Relaxed point defects in Lu2ReSi3 (P63/mmc)

Each is one defect in a periodic cell, named by the atoms that it adds and removes. Nearby atoms may have rearranged, and its site needn't be the most stable one. Unless it was free, the lattice is the bulk crystal's, which may come from another functional.

One interstitial He atom (HeLu4Re2Si6), relaxed in r2SCAN with the lattice free:
13
Lattice="5.2962 0 0 -7.9442 -4.8039 -0.0005 0 -0.0012 -8.1995" pbc="T T T"
Lu -2.648 -1.658 -8.033
Si -3.845 -3.631 -6.24
Si -1.451 -3.631 -6.24
Si 0 -1.479 -6.24
He 2.648 -0.742 -6.242
Lu -2.648 -1.655 -4.45
Re -2.648 -4.793 -4.225
Lu -5.296 -3.221 -3.754
Si -2.648 -3.286 -2.141
Si 1.333 -0.619 -2.141
Si 3.963 -0.619 -2.141
Lu -5.296 -3.223 -0.529
Re -2.648 -4.793 -0.057
